Relaxed surfaces of Pd5AsPb (P4/mmm)

Miller indices refer to the conventional cell with roughly a = 4.0 Å, c = 7.2 Å. A slab's termination, or an adsorbate's site, needn't be the most stable one. Unless it was free, the lattice is the bulk crystal's, which may come from another functional.

A (112) slab (4 As, 4 Pb and 20 Pd atoms), relaxed in RPBE:
28
Lattice="5.8204 0 0 0 9.3559 0 0 0 21.6786" pbc="T T F"
Pd 1.454 3.188 7.349
Pd 4.366 3.188 7.349
Pb 2.91 5.725 7.255
As 2.91 1.083 7.382
Pd 0 5.786 7.51
Pd 1.487 8.335 7.705
Pd 4.333 8.335 7.705
Pd 1.47 1.304 9.474
Pd 4.35 1.304 9.474
Pb 0 3.943 9.705
As 0 8.613 9.689
Pd 2.91 3.938 9.762
Pd 1.476 6.52 9.912
Pd 4.344 6.52 9.912
Pd 1.434 8.875 11.766
Pd 4.386 8.875 11.766
Pd 0 2.101 11.916
Pb 2.91 2.096 11.974
As 2.91 6.782 11.99
Pd 1.44 4.735 12.205
Pd 4.38 4.735 12.205
Pd 1.423 7.06 13.974
Pd 4.398 7.06 13.974
Pd 2.91 0.253 14.169
Pd 1.456 2.851 14.329
Pd 4.365 2.851 14.329
As 0 4.955 14.297
Pb 0 0.314 14.423

A (112) slab with O added as an adsorbate (4 As, 1 O, 4 Pb and 20 Pd atoms), relaxed in RPBE with the first 14 atoms held:
29
Lattice="5.8204 0 0 0 9.3559 0 0 0 21.6786" pbc="T T F"
Pb 2.91 5.725 6.005
As 2.91 1.083 6.132
Pd 1.454 3.188 6.099
Pd 4.366 3.188 6.099
Pd 0 5.786 6.26
Pd 1.487 8.335 6.455
Pd 4.333 8.335 6.455
Pd 1.47 1.304 8.224
Pd 4.35 1.304 8.224
As 0 8.613 8.439
Pb 0 3.943 8.455
Pd 2.91 3.938 8.512
Pd 1.476 6.52 8.662
Pd 4.344 6.52 8.662
Pd 1.485 8.88 10.513
Pd 4.424 8.885 10.524
Pb 2.909 2.103 10.719
Pd 5.811 2.064 10.708
As 2.931 6.803 10.73
Pd 1.448 4.722 10.934
Pd 4.372 4.726 10.948
Pd 1.462 7.021 12.708
Pd 4.431 7.082 12.716
Pd 2.897 0.272 12.907
As 5.803 4.976 13.008
Pd 1.362 2.851 13.077
Pd 4.319 2.956 13.127
Pb 0.098 0.185 13.372
O 4.173 1.233 14.314

A (112) slab with O added as an adsorbate (4 As, 1 O, 4 Pb and 20 Pd atoms), relaxed in RPBE with the first 14 atoms held:
29
Lattice="5.8204 0 0 0 9.3559 0 0 0 21.6786" pbc="T T F"
Pb 2.91 5.725 6.005
As 2.91 1.083 6.132
Pd 1.454 3.188 6.099
Pd 4.366 3.188 6.099
Pd 0 5.786 6.26
Pd 1.487 8.335 6.455
Pd 4.333 8.335 6.455
Pd 1.47 1.304 8.224
Pd 4.35 1.304 8.224
As 0 8.613 8.439
Pb 0 3.943 8.455
Pd 2.91 3.938 8.512
Pd 1.476 6.52 8.662
Pd 4.344 6.52 8.662
Pd 1.434 8.89 10.497
Pd 4.386 8.89 10.497
Pd 0 2.102 10.655
Pb 2.91 2.07 10.695
As 2.91 6.815 10.737
Pd 1.462 4.711 10.971
Pd 4.359 4.711 10.971
Pd 1.421 7.069 12.663
Pd 4.4 7.069 12.663
Pd 2.91 0.2 12.916
As 0 4.615 12.989
Pd 1.5 2.683 13.122
Pd 4.32 2.683 13.122
Pb 0 0.208 13.166
O 0 5.904 14.184

A (112) slab with OH added as an adsorbate (4 As, 1 H, 1 O, 4 Pb and 20 Pd atoms), relaxed in RPBE with the first 14 atoms held:
30
Lattice="5.8204 0 0 0 9.3559 0 0 0 21.6786" pbc="T T F"
Pb 2.91 5.725 6.005
As 2.91 1.083 6.132
Pd 1.454 3.188 6.099
Pd 4.366 3.188 6.099
Pd 0 5.786 6.26
Pd 1.487 8.335 6.455
Pd 4.333 8.335 6.455
Pd 1.47 1.304 8.224
Pd 4.35 1.304 8.224
As 0 8.613 8.439
Pb 0 3.943 8.455
Pd 2.91 3.938 8.512
Pd 1.476 6.52 8.662
Pd 4.344 6.52 8.662
Pd 1.441 8.879 10.498
Pd 4.379 8.879 10.498
Pb 2.91 2.104 10.726
As 2.91 6.774 10.731
Pd 0 2.124 10.785
Pd 1.434 4.722 10.945
Pd 4.386 4.722 10.945
Pd 1.423 7.054 12.707
Pd 4.397 7.054 12.707
Pd 2.91 0.222 12.875
As 0 4.973 13.018
Pb 0 0.258 13.138
Pd 1.447 2.856 13.153
Pd 4.373 2.856 13.153
O 2.91 3.025 14.764
H 2.91 3.965 15.013

A (112) slab with OH added as an adsorbate (4 As, 1 H, 1 O, 4 Pb and 20 Pd atoms), relaxed in RPBE with the first 14 atoms held:
30
Lattice="5.8204 0 0 0 9.3559 0 0 0 21.6786" pbc="T T F"
Pb 2.91 5.725 6.005
As 2.91 1.083 6.132
Pd 1.454 3.188 6.099
Pd 4.366 3.188 6.099
Pd 0 5.786 6.26
Pd 1.487 8.335 6.455
Pd 4.333 8.335 6.455
Pd 1.47 1.304 8.224
Pd 4.35 1.304 8.224
As 0 8.613 8.439
Pb 0 3.943 8.455
Pd 2.91 3.938 8.512
Pd 1.476 6.52 8.662
Pd 4.344 6.52 8.662
Pd 1.459 8.88 10.504
Pd 4.361 8.881 10.504
Pd 0 2.114 10.729
Pb 2.91 2.105 10.746
As 2.91 6.758 10.725
Pd 1.435 4.712 10.943
Pd 4.385 4.712 10.944
Pd 1.436 7.028 12.701
Pd 4.385 7.029 12.7
Pd 2.91 0.185 12.942
Pb 0 0.245 13.044
As 0 4.978 13.037
Pd 1.443 2.962 13.176
Pd 4.378 2.962 13.176
O 2.91 1.886 14.53
H 2.909 1.89 15.497
